Relaxed structures from a DFT study of a Ga vacancy near the interface of Al2O3 on GaN(0001)

They can include metastable forms and reference structures, such as a clean host or a free molecule. Learned potentials proposed many of the starting structures, and made any amorphous part.

A periodic cell (Al52Ga74H4N75O79, charge +2, net moment 1 μB), relaxed in r2SCAN:
284
Lattice="11.4785 0 0 -0.4415 11.47 0 -0.3313 -0.3754 23.6772" pbc="T T T"
N 0.789 10.121 0.022
N 8.722 2.483 0.11
N 2.506 4.034 0.09
N 10.947 4.8 0.121
N 7.825 5.513 0.053
N 6.515 0.19 0.228
N 0.325 1.71 0.173
N 4.72 6.289 0.202
N 6.926 8.571 0.157
N 3.877 9.369 0.199
N 1.677 7.074 0.256
N 9.131 10.925 0.267
N 10.025 7.853 0.382
Ga 5.137 1.507 0.662
Ga 2.146 2.217 0.692
Ga 7.325 3.748 0.666
Ga 2.538 10.66 0.736
Ga 8.271 0.762 0.833
Ga 10.463 3.018 0.752
Ga 4.292 4.484 0.759
Ga 1.211 5.268 0.818
Ga 9.543 5.963 0.757
Ga 6.524 6.767 0.778
Ga 0.389 8.404 0.786
Ga 8.616 9.155 0.835
Ga 5.631 9.853 0.82
Ga 10.953 11.365 0.771
Ga 3.454 7.59 0.858
N 5.174 1.468 2.659
N 2.096 2.234 2.67
N 10.488 2.994 2.711
N 7.38 3.754 2.681
N 4.286 4.516 2.73
N 2.532 10.652 2.691
N 10.93 11.405 2.706
N 8.267 0.716 2.767
N 1.206 5.323 2.794
N 9.588 6.013 2.761
N 6.494 6.808 2.753
N 3.362 7.58 2.826
N 0.348 8.383 2.759
N 8.683 9.13 2.805
N 5.624 9.873 2.765
Ga 10.042 7.835 2.888
Ga 3.42 0.961 3.336
Ga 0.345 1.715 3.347
Ga 5.62 3.235 3.326
Ga 7.803 5.517 3.349
Ga 6.487 0.21 3.355
Ga 8.712 2.507 3.351
Ga 2.531 4.001 3.365
Ga 10.936 4.749 3.379
Ga 4.715 6.295 3.38
Ga 6.916 8.586 3.389
Ga 3.836 9.388 3.373
Ga 0.786 10.178 3.438
Ga 9.176 10.931 3.363
Ga 1.582 7.11 3.491
N 6.518 0.197 5.311
N 3.451 0.977 5.292
N 0.341 1.72 5.304
N 8.734 2.499 5.317
N 5.64 3.257 5.293
N 2.529 4.012 5.327
N 10.946 4.736 5.336
N 7.849 5.559 5.314
N 4.704 6.325 5.339
N 6.961 8.592 5.339
N 3.857 9.368 5.324
N 0.818 10.232 5.293
N 9.186 10.918 5.316
N 1.474 7.136 5.605
Ga 5.185 1.469 5.949
Ga 4.303 4.513 5.944
Ga 2.512 10.651 5.938
Ga 8.269 0.732 5.958
Ga 2.106 2.195 5.964
Ga 10.51 2.917 5.99
Ga 7.382 3.731 5.963
Ga 6.495 6.809 5.973
Ga 3.395 7.629 6.02
Ga 5.588 9.906 5.964
Ga -0.482 11.368 5.961
Ga 1.207 5.209 6.056
Ga 9.573 5.765 6.071
Ga 8.535 9.336 6.059
N 0.316 7.752 6.262
N 0.433 8.096 7.662
N 8.313 0.647 7.903
N 5.195 1.433 7.893
N 2.111 2.163 7.924
N 10.53 2.918 7.942
N 7.429 3.723 7.904
N 4.328 4.49 7.881
N 9.616 5.968 7.933
N 6.561 6.794 7.901
N 3.471 7.553 7.938
N 8.802 9.057 7.895
N 5.663 9.864 7.901
N 2.572 10.601 7.893
N -0.498 11.334 7.919
N 1.235 5.186 7.995
Ga 5.646 3.209 8.52
Ga 4.795 6.267 8.516
Ga 10.111 7.739 8.521
Ga 6.978 8.586 8.541
Ga 0.833 10.042 8.487
Ga 6.529 0.191 8.566
Ga 3.442 0.902 8.578
Ga 0.374 1.629 8.629
Ga 8.75 2.428 8.56
Ga 2.603 3.918 8.568
Ga 10.935 4.688 8.632
Ga 7.83 5.5 8.597
Ga 1.757 6.961 8.589
Ga 3.891 9.353 8.555
Ga 9.23 10.882 8.587
N 5.65 3.228 10.438
N 4.804 6.293 10.426
N 7.011 8.644 10.45
N 6.509 0.232 10.503
N 3.415 0.893 10.525
N 8.759 2.424 10.486
N 2.626 3.94 10.515
N 7.831 5.511 10.534
N 1.721 6.994 10.541
N 10.105 7.728 10.466
N 3.881 9.354 10.478
N 0.813 9.954 10.474
N 9.233 10.858 10.507
N 0.363 1.599 10.613
N 10.893 4.711 10.575
Ga 1.251 5.179 11.019
Ga 7.41 3.689 11.066
Ga 4.398 4.529 11.09
Ga 6.525 6.846 11.1
Ga 3.515 7.571 11.091
Ga 8.802 9.08 11.074
Ga 5.651 9.912 11.082
Ga 8.298 0.639 11.192
Ga 5.157 1.494 11.176
Ga 2.142 2.173 11.206
Ga 10.494 2.886 11.168
Ga 0.362 8.204 11.236
Ga 2.545 10.575 11.182
Ga 9.559 6.001 11.281
Ga -0.48 11.224 11.263
H 8.352 0.553 12.72
O 1.127 5.011 12.839
O 6.595 7.392 12.843
O 4.778 1.925 12.944
O 7.332 3.334 12.875
O 4.813 4.774 12.919
O 3.903 7.513 12.884
O 9.105 8.931 12.891
O 5.334 10.022 12.881
O 1.844 2.426 13.027
O 10.415 2.991 13.089
O 9.053 6.124 13.121
O 0.239 7.82 13.121
O -0.217 10.673 13.052
O 2.551 10.806 13.055
Al 8.156 7.671 13.672
Al 5.619 3.29 13.755
Al 0.537 3.573 13.796
Al 5.303 8.416 13.818
Al 8.743 2.902 13.902
Al 4.069 6.073 13.91
Al 0.869 6.37 13.935
Al 4.147 10.94 13.95
Al 10.586 9.184 14.062
Al 1.144 11.094 14.297
Al 2.881 2.362 14.488
O 8.679 1.328 14.748
O 2.466 6.186 14.738
O -0.257 5.232 14.833
O 6.978 8.64 14.845
Al 9.369 5.737 14.91
O 5.575 0.483 15.011
O 4.139 3.571 14.981
O 4.258 9.45 14.971
O 5.093 6.877 15.07
O 9.65 7.626 15.086
O 0.457 0.746 15.194
O 3.106 0.694 15.164
O 6.679 2.983 15.224
O 8.988 4.031 15.184
O 0.707 9.561 15.202
O 9.453 10.255 15.189
O 1.404 3.115 15.338
Al 10.176 0.51 15.374
Al 7.056 1.182 15.598
O 7.551 5.965 15.655
Al 7.973 9.661 15.93
Al 6.514 7.34 16.13
Al 7.465 4.242 16.281
Al 4.537 0.85 16.499
Al 2.475 6.525 16.474
Al 0.657 2.012 16.635
Al -0.106 5.149 16.639
O 7.281 11.109 16.571
Al 4.329 3.964 16.709
Al 4.1 9.195 16.663
O 10.352 1.529 16.808
O 0.763 6.651 16.793
O 2.647 8.23 16.843
Al 0.966 8.979 16.86
O 9.765 5.845 16.97
Al 9.606 7.623 17.017
O 7.97 8.297 17.079
O 6.168 1.46 17.211
O 3.815 2.365 17.265
O 5.908 4.539 17.344
O 3.197 5.211 17.398
O 5.35 8.085 17.356
O 10.742 8.916 17.423
O 0.089 3.644 17.511
O 3.998 10.778 17.475
O 8.501 3.85 17.775
Al 9.533 2.472 18.02
Al 7.146 0.373 18.085
O 1.532 1.419 18.123
O 1.535 9.828 18.448
Al 9.055 5.381 18.706
O 8.501 1.193 18.753
Al 3.269 2.319 18.946
O 9.679 7.227 19.013
Al 5.063 7.692 19.06
Al 10.272 9.339 19.093
Al 1.538 -0.03 19.174
Al 5.871 4.651 19.165
O 5.913 10.806 19.266
O -0.632 11.053 19.277
Al 0.312 3.5 19.38
O 2.138 3.691 19.379
Al 2.91 5.34 19.372
O 4.628 6.024 19.402
O 1.633 6.655 19.439
O 3.741 8.827 19.443
O 8.69 10.136 19.406
Al 4.099 10.665 19.372
O 10.561 2.232 19.477
O 10.682 4.975 19.51
O 3.393 0.609 19.609
Al 1.931 8.459 19.643
Al 9.872 0.534 19.683
O 4.797 3.287 19.662
O 7.509 5.224 19.707
Al -0.228 6.698 19.852
Al 7.111 9.687 19.871
O 6.488 8.095 19.951
O 0.086 8.535 20.093
O 1.57 -0.278 21.122
O 0.523 3.627 21.322
O 3.018 5.171 21.315
O 3.969 10.631 21.344
O 9.322 0.662 21.414
O 6.712 2.107 21.353
Al 5.216 2.962 21.53
O 2.02 8.645 21.472
O 3.395 2.306 21.564
O 8.939 3.883 21.593
O 5.777 4.794 21.558
Al 7.572 5.147 21.627
O 10.773 6.355 21.605
O 7.222 9.767 21.647
Al 3.152 0.473 21.659
Al 0.463 9.603 21.745
O 8.01 6.933 21.764
O 4.813 7.65 21.76
O 10.012 9.266 21.794
Al 8.33 2.156 21.893
Al 2.222 3.662 21.859
Al 10.596 4.538 21.887
Al 6.607 8.079 21.881
Al 4.451 5.913 22.007
Al 3.643 9.009 22.009
Al 8.749 10.5 22.116
Al 9.61 7.546 22.193
H -0.021 1.325 22.828
H 6.214 -0.22 22.883
H 1.371 6.712 22.912
N 3.075 0.536 23.644
N 5.237 2.887 23.661

A periodic cell (Al52Ga74H4N75O79, charge -3), relaxed in r2SCAN:
284
Lattice="11.4785 0 0 -0.4415 11.47 0 -0.3313 -0.3754 23.6772" pbc="T T T"
N 7.867 5.5 0.024
N 0.795 10.091 0.016
N 8.746 2.459 0.107
N 2.532 4.004 0.08
N 10.961 4.783 0.113
N 6.964 8.556 0.137
N 6.543 0.176 0.229
N 0.341 1.692 0.181
N 4.755 6.266 0.163
N 1.69 7.062 0.232
N 3.913 9.368 0.177
N 10.051 7.836 0.27
N 9.156 10.892 0.266
Ga 5.162 1.485 0.693
Ga 2.158 2.193 0.728
Ga 7.363 3.744 0.694
Ga 10.483 3.01 0.788
Ga 4.314 4.475 0.774
Ga 1.228 5.249 0.818
Ga 9.586 6.009 0.814
Ga 6.563 6.755 0.792
Ga 3.481 7.576 0.832
Ga 5.673 9.828 0.844
Ga 2.547 10.626 0.757
Ga 10.969 11.338 0.807
Ga 8.306 0.731 0.864
Ga 0.348 8.357 0.852
Ga 8.692 9.083 0.893
N 5.185 1.449 2.664
N 2.114 2.2 2.678
N 10.503 2.971 2.723
N 7.395 3.736 2.673
N 4.307 4.497 2.719
N 1.225 5.257 2.728
N 9.619 6.01 2.731
N 6.54 6.793 2.733
N 3.448 7.571 2.739
N 2.55 10.622 2.687
N 10.946 11.379 2.719
N 8.286 0.699 2.778
N 0.359 8.332 2.752
N 8.723 9.105 2.786
N 5.655 9.86 2.764
Ga 6.508 0.187 3.382
Ga 3.425 0.922 3.37
Ga 0.352 1.683 3.386
Ga 8.729 2.49 3.385
Ga 5.639 3.223 3.352
Ga 2.539 3.985 3.39
Ga 10.947 4.759 3.401
Ga 7.86 5.513 3.388
Ga 4.76 6.291 3.389
Ga 6.977 8.577 3.435
Ga 3.864 9.357 3.386
Ga 9.188 10.881 3.411
Ga 1.665 7.056 3.462
Ga 10.078 7.813 3.459
Ga 0.792 10.099 3.463
N 6.519 0.188 5.326
N 3.457 0.939 5.313
N 0.325 1.721 5.329
N 8.734 2.469 5.335
N 5.644 3.225 5.302
N 2.546 3.94 5.333
N 10.94 4.749 5.342
N 7.848 5.486 5.325
N 4.803 6.29 5.326
N 1.795 6.916 5.294
N 9.9 7.766 5.291
N 3.868 9.36 5.325
N 0.819 10.27 5.294
N 9.176 10.891 5.347
N 6.942 8.611 5.363
Ga 4.304 4.513 5.918
Ga 6.56 6.801 5.945
Ga 3.392 7.563 5.942
Ga 8.296 0.674 5.964
Ga 5.186 1.452 5.954
Ga 2.102 2.171 5.964
Ga 10.509 2.981 5.98
Ga 7.402 3.738 5.958
Ga 1.229 5.299 5.973
Ga 9.64 6.071 5.957
Ga 8.79 9.072 5.967
Ga 5.616 9.869 5.963
Ga 2.499 10.598 5.966
Ga -0.506 11.348 5.979
N 8.289 0.673 7.926
N 5.177 1.455 7.909
N 2.097 2.192 7.942
N 7.409 3.736 7.917
N 4.314 4.511 7.877
N 9.603 6.014 7.925
N 6.548 6.814 7.905
N 3.439 7.574 7.91
N 8.752 9.1 7.934
N 5.624 9.887 7.922
N 2.539 10.634 7.933
N -0.083 -0.084 7.955
N 10.512 2.958 7.953
N 1.219 5.246 7.968
N 0.345 8.312 8.16
Ga 8.736 2.454 8.537
Ga 5.63 3.237 8.503
Ga 2.564 3.977 8.524
Ga 7.853 5.532 8.547
Ga 4.767 6.307 8.474
Ga 1.652 7.078 8.513
Ga 10.096 7.801 8.534
Ga 6.981 8.621 8.501
Ga 3.848 9.36 8.533
Ga 6.509 0.203 8.552
Ga 3.419 0.921 8.575
Ga 0.345 1.665 8.61
Ga 10.909 4.763 8.564
Ga 0.779 10.055 8.562
Ga 9.201 10.874 8.565
N 5.627 3.256 10.444
N 4.784 6.321 10.415
N 6.484 0.254 10.514
N 3.402 0.93 10.549
N 8.734 2.455 10.488
N 2.6 3.969 10.507
N 7.809 5.528 10.527
N 6.981 8.669 10.451
N 3.85 9.378 10.494
N 9.212 10.891 10.533
N 0.34 1.645 10.631
N 10.874 4.746 10.562
N 1.718 7.01 10.594
N 10.033 7.744 10.559
N 0.807 10.056 10.602
Ga 7.388 3.723 11.045
Ga 1.227 5.219 10.989
Ga 5.627 9.922 11.045
Ga 10.474 2.936 11.122
Ga 4.368 4.564 11.056
Ga 6.512 6.872 11.052
Ga 3.482 7.584 11.078
Ga 0.337 8.241 11.141
Ga 8.772 9.106 11.076
Ga 8.28 0.668 11.17
Ga 5.14 1.525 11.168
Ga 2.118 2.213 11.188
Ga 2.531 10.617 11.204
Ga 9.532 6.025 11.258
Ga -0.509 11.277 11.284
H 8.304 0.64 12.709
O 1.097 5.016 12.838
O 6.581 7.373 12.835
O 7.31 3.383 12.886
O 4.75 4.778 12.923
O 3.889 7.516 12.895
O 9.054 8.984 12.932
O 5.356 9.991 12.88
O 4.791 1.942 12.961
O 1.835 2.446 13.049
O 10.392 2.998 13.088
O 9.018 6.126 13.148
O -0.264 10.731 13.111
O 2.568 10.858 13.117
O 0.207 7.871 13.165
Al 8.141 7.673 13.644
Al 5.599 3.322 13.738
Al 0.51 3.581 13.774
Al 5.301 8.371 13.791
Al 8.729 2.903 13.873
Al 4.011 6.074 13.913
Al 0.819 6.388 13.902
Al 4.186 10.874 13.924
Al 10.572 9.207 14.026
Al 1.128 11.159 14.294
Al 2.841 2.416 14.523
O 8.637 1.336 14.756
O -0.304 5.255 14.827
O 2.405 6.213 14.757
Al 9.329 5.737 14.909
O 6.961 8.608 14.857
O 5.511 0.464 15.018
O 4.11 3.605 15.012
O 4.257 9.409 14.972
O 5.072 6.842 15.07
O 9.632 7.621 15.113
O 0.403 0.809 15.15
O 6.629 2.978 15.239
O 8.968 4.012 15.187
O 0.728 9.663 15.246
O 9.445 10.241 15.222
Al 10.136 0.499 15.345
O 3.013 0.787 15.265
O 1.346 3.167 15.362
Al 7.003 1.174 15.585
O 7.517 5.929 15.676
Al 7.961 9.63 15.935
Al 6.492 7.311 16.122
Al 7.456 4.212 16.298
Al 4.472 0.847 16.504
Al 2.403 6.486 16.506
O 7.238 11.081 16.546
Al 0.617 1.961 16.616
Al -0.172 5.044 16.619
Al 4.347 3.966 16.736
Al 4.06 9.151 16.658
O 10.314 1.412 16.835
O 2.567 8.215 16.846
Al 0.978 9.141 16.894
O 9.723 5.823 16.965
O 0.749 6.444 16.957
Al 9.62 7.61 17.013
O 7.967 8.272 17.089
O 6.138 1.431 17.209
O 3.819 2.379 17.317
O 5.321 8.053 17.347
O 5.924 4.515 17.39
O 3.24 5.226 17.411
O 10.776 8.896 17.44
O -0.052 3.527 17.497
O 3.966 10.748 17.452
O 8.505 3.81 17.776
Al 9.578 2.458 18.014
Al 7.149 0.361 18.068
O 1.469 1.37 18.093
O 1.56 9.869 18.479
O 8.493 1.19 18.745
Al 9.065 5.358 18.693
Al 3.354 2.343 19.021
O 9.698 7.229 19.003
Al 5.069 7.678 19.064
Al 10.259 9.288 19.129
Al 1.522 -0.011 19.206
Al 5.905 4.647 19.221
O 5.9 10.794 19.242
O 2.139 3.677 19.319
O 8.667 10.121 19.32
O -0.639 11.007 19.322
Al 0.315 3.463 19.378
O 10.72 4.96 19.423
Al 2.931 5.322 19.371
O 4.65 6.011 19.413
O 3.744 8.814 19.405
Al 4.082 10.655 19.353
O 10.565 2.19 19.503
O 1.689 6.644 19.473
O 3.394 0.61 19.581
Al 1.944 8.45 19.65
Al 9.854 0.497 19.671
O 4.832 3.275 19.689
O 7.548 5.215 19.704
Al -0.187 6.662 19.804
O 6.5 8.091 19.924
Al 7.108 9.684 19.856
O 0.123 8.494 20.067
O 1.582 -0.269 21.128
O 6.74 2.093 21.336
O 0.546 3.632 21.294
O 3.057 5.124 21.293
O 3.973 10.624 21.308
O 9.311 0.626 21.397
O 3.397 2.288 21.52
O 5.814 4.784 21.516
O 10.781 6.311 21.537
O 2.045 8.667 21.459
Al 5.254 2.946 21.592
O 8.972 3.856 21.567
O 7.238 9.76 21.619
Al 3.162 0.459 21.695
Al 7.613 5.137 21.674
O 8.025 6.928 21.709
O 4.826 7.643 21.72
O 10.018 9.265 21.698
Al 0.479 9.601 21.773
Al 8.352 2.135 21.909
Al 2.236 3.645 21.889
Al 10.615 4.516 21.929
Al 6.632 8.07 21.897
Al 4.48 5.898 21.994
Al 3.667 9.009 22.019
Al 9.635 7.526 22.136
Al 8.76 10.478 22.141
H -0.005 1.3 22.838
H 6.246 -0.229 22.886
H 1.354 6.712 22.891
N 3.096 0.516 23.643
N 5.261 2.871 23.64

A periodic cell (Al52Ga74H4N75O79, charge -2, net moment 1 μB), relaxed in r2SCAN:
284
Lattice="11.4785 0 0 -0.4415 11.47 0 -0.3313 -0.3754 23.6772" pbc="T T T"
N 7.868 5.499 0.027
N 0.799 10.091 0.015
N 8.747 2.458 0.105
N 2.534 4.003 0.076
N 10.961 4.784 0.11
N 6.967 8.555 0.14
N 6.545 0.175 0.228
N 0.344 1.691 0.177
N 4.758 6.264 0.161
N 1.694 7.061 0.229
N 3.916 9.367 0.174
N 10.054 7.835 0.276
N 9.157 10.89 0.267
Ga 5.164 1.485 0.685
Ga 2.163 2.192 0.717
Ga 7.363 3.741 0.684
Ga 2.552 10.627 0.747
Ga 10.484 3.008 0.778
Ga 4.316 4.472 0.765
Ga 1.23 5.245 0.806
Ga 9.587 6.004 0.801
Ga 6.562 6.753 0.782
Ga 3.487 7.575 0.821
Ga 0.358 8.359 0.833
Ga 5.674 9.829 0.835
Ga 10.972 11.339 0.796
Ga 8.307 0.732 0.857
Ga 8.692 9.085 0.882
N 5.19 1.448 2.662
N 2.118 2.198 2.672
N 10.506 2.972 2.717
N 7.401 3.735 2.672
N 4.311 4.495 2.715
N 1.228 5.255 2.722
N 9.622 6.015 2.736
N 6.541 6.791 2.731
N 3.451 7.569 2.734
N 0.372 8.334 2.747
N 2.555 10.621 2.683
N 10.95 11.379 2.713
N 8.291 0.696 2.775
N 8.732 9.097 2.792
N 5.66 9.858 2.761
Ga 5.641 3.221 3.344
Ga 6.512 0.188 3.376
Ga 3.431 0.923 3.362
Ga 0.358 1.686 3.375
Ga 8.734 2.489 3.377
Ga 2.544 3.98 3.379
Ga 10.955 4.753 3.392
Ga 7.856 5.508 3.371
Ga 4.76 6.286 3.379
Ga 1.678 7.045 3.442
Ga 10.099 7.815 3.369
Ga 6.972 8.574 3.417
Ga 3.867 9.356 3.378
Ga 0.802 10.112 3.449
Ga 9.194 10.887 3.402
N 6.525 0.185 5.321
N 3.455 0.933 5.307
N 0.334 1.718 5.321
N 8.74 2.475 5.33
N 5.653 3.229 5.298
N 2.55 3.943 5.325
N 10.947 4.745 5.339
N 7.861 5.511 5.319
N 4.793 6.292 5.32
N 1.767 6.921 5.286
N 9.849 7.749 5.261
N 3.876 9.353 5.319
N 0.808 10.246 5.289
N 9.184 10.898 5.344
N 6.974 8.598 5.355
Ga 4.308 4.509 5.918
Ga 3.379 7.566 5.943
Ga 8.295 0.685 5.965
Ga 5.188 1.45 5.951
Ga 2.108 2.172 5.964
Ga 10.516 2.969 5.982
Ga 7.408 3.739 5.957
Ga 1.24 5.287 5.978
Ga 9.64 6.003 5.991
Ga 6.544 6.799 5.954
Ga 8.761 9.13 6.001
Ga 5.622 9.87 5.962
Ga 2.498 10.592 5.963
Ga -0.495 11.357 5.982
N 8.291 0.671 7.922
N 5.177 1.452 7.902
N 2.099 2.191 7.937
N 10.515 2.955 7.949
N 7.411 3.739 7.91
N 4.315 4.509 7.872
N 9.603 6.013 7.93
N 6.545 6.813 7.903
N 3.43 7.571 7.903
N 8.755 9.098 7.938
N 5.627 9.883 7.913
N 2.535 10.628 7.925
N -0.081 -0.086 7.951
N 1.219 5.244 7.964
N 0.327 8.306 8.099
Ga 8.738 2.453 8.54
Ga 5.63 3.234 8.502
Ga 2.566 3.975 8.528
Ga 4.759 6.306 8.477
Ga 1.641 7.08 8.518
Ga 6.976 8.618 8.512
Ga 3.846 9.357 8.53
Ga 6.509 0.202 8.552
Ga 3.418 0.916 8.573
Ga 0.349 1.663 8.616
Ga 10.914 4.754 8.576
Ga 7.845 5.53 8.558
Ga 10.095 7.798 8.568
Ga 0.775 10.044 8.562
Ga 9.204 10.881 8.577
N 5.629 3.254 10.437
N 4.782 6.32 10.411
N 6.484 0.251 10.509
N 3.401 0.926 10.543
N 8.736 2.453 10.485
N 2.601 3.968 10.504
N 7.809 5.528 10.527
N 6.982 8.667 10.452
N 3.85 9.376 10.486
N 9.212 10.889 10.534
N 0.342 1.641 10.628
N 10.874 4.744 10.562
N 1.71 7.014 10.582
N 10.036 7.744 10.565
N 0.804 10.043 10.592
Ga 7.388 3.719 11.047
Ga 1.229 5.219 10.992
Ga 5.625 9.921 11.048
Ga 10.475 2.931 11.129
Ga 4.37 4.561 11.057
Ga 6.508 6.87 11.059
Ga 3.48 7.583 11.077
Ga 8.77 9.107 11.088
Ga 8.278 0.667 11.174
Ga 5.14 1.522 11.166
Ga 2.12 2.211 11.19
Ga 0.337 8.238 11.178
Ga 2.53 10.613 11.2
Ga 9.531 6.021 11.269
Ga -0.507 11.272 11.286
H 8.3 0.633 12.71
O 1.1 5.019 12.836
O 6.583 7.377 12.835
O 7.314 3.378 12.882
O 4.759 4.779 12.917
O 3.889 7.513 12.89
O 9.058 8.98 12.934
O 5.351 9.993 12.878
O 4.791 1.941 12.954
O 1.836 2.447 13.045
O 10.394 2.999 13.085
O 9.022 6.126 13.146
O -0.261 10.726 13.106
O 2.566 10.851 13.106
O 0.211 7.866 13.162
Al 5.602 3.319 13.737
Al 8.142 7.672 13.651
Al 0.512 3.583 13.777
Al 5.299 8.375 13.794
Al 8.731 2.903 13.877
Al 4.017 6.072 13.911
Al 0.826 6.386 13.909
Al 4.181 10.882 13.925
Al 10.573 9.206 14.04
Al 1.131 11.153 14.294
Al 2.846 2.411 14.519
O 8.646 1.334 14.755
O -0.298 5.25 14.825
O 2.412 6.209 14.755
Al 9.334 5.736 14.911
O 6.963 8.612 14.857
O 5.522 0.465 15.013
O 4.115 3.605 15.003
O 4.255 9.413 14.97
O 5.075 6.846 15.066
O 9.639 7.621 15.11
O 0.411 0.801 15.157
O 3.026 0.774 15.248
O 6.637 2.978 15.233
O 8.973 4.013 15.186
O 0.726 9.652 15.239
O 9.447 10.242 15.223
Al 10.143 0.499 15.352
O 1.353 3.162 15.36
Al 7.012 1.174 15.584
O 7.522 5.933 15.669
Al 7.963 9.633 15.937
Al 6.495 7.313 16.121
Al 7.46 4.215 16.294
Al 4.483 0.845 16.498
Al 2.411 6.488 16.504
O 7.245 11.086 16.549
Al 0.623 1.965 16.62
Al -0.166 5.05 16.62
Al 4.348 3.967 16.728
Al 4.065 9.154 16.656
O 10.322 1.419 16.838
O 2.575 8.216 16.846
O 0.751 6.458 16.942
Al 0.981 9.131 16.89
O 9.728 5.824 16.964
Al 9.623 7.611 17.014
O 7.971 8.273 17.087
O 6.142 1.435 17.206
O 3.819 2.377 17.299
O 5.325 8.054 17.346
O 5.925 4.519 17.38
O 3.24 5.224 17.41
O 10.778 8.898 17.437
O -0.04 3.535 17.5
O 3.972 10.751 17.452
O 8.506 3.813 17.775
Al 9.576 2.459 18.016
Al 7.15 0.365 18.07
O 1.487 1.382 18.102
O 1.562 9.867 18.476
O 8.495 1.19 18.748
Al 9.065 5.359 18.692
Al 3.335 2.336 18.997
O 9.701 7.228 19.003
Al 5.072 7.678 19.061
Al 10.265 9.293 19.122
Al 1.527 -0.012 19.205
Al 5.902 4.643 19.21
O 5.905 10.795 19.243
O 2.139 3.679 19.325
O 8.674 10.122 19.331
O -0.634 11.012 19.316
Al 0.315 3.465 19.378
O 10.716 4.96 19.434
Al 2.932 5.323 19.369
O 4.652 6.012 19.415
O 3.748 8.814 19.41
Al 4.087 10.656 19.352
O 10.567 2.193 19.503
O 1.686 6.644 19.468
O 3.398 0.61 19.585
Al 1.947 8.45 19.647
Al 9.858 0.499 19.671
O 4.824 3.274 19.68
O 7.545 5.213 19.703
Al -0.187 6.664 19.806
O 6.502 8.091 19.926
Al 7.111 9.685 19.856
O 0.123 8.499 20.07
O 1.584 -0.271 21.128
O 6.738 2.089 21.336
O 0.546 3.628 21.298
O 3.055 5.128 21.294
O 3.978 10.625 21.31
O 9.316 0.627 21.4
O 3.403 2.288 21.53
O 5.814 4.778 21.519
O 10.785 6.315 21.543
O 2.047 8.662 21.459
Al 5.25 2.943 21.576
O 8.97 3.856 21.569
O 7.24 9.759 21.622
Al 3.167 0.46 21.686
Al 7.611 5.134 21.661
O 8.026 6.925 21.714
O 4.831 7.642 21.725
O 10.021 9.264 21.71
Al 0.481 9.599 21.764
Al 8.352 2.134 21.902
Al 2.239 3.644 21.88
Al 10.615 4.517 21.918
Al 6.634 8.069 21.89
Al 4.482 5.896 21.986
Al 3.671 9.008 22.011
Al 9.636 7.526 22.135
Al 8.762 10.478 22.137
H -0.003 1.302 22.834
H 6.249 -0.229 22.885
H 1.36 6.71 22.887
N 3.099 0.515 23.641
N 5.264 2.869 23.642
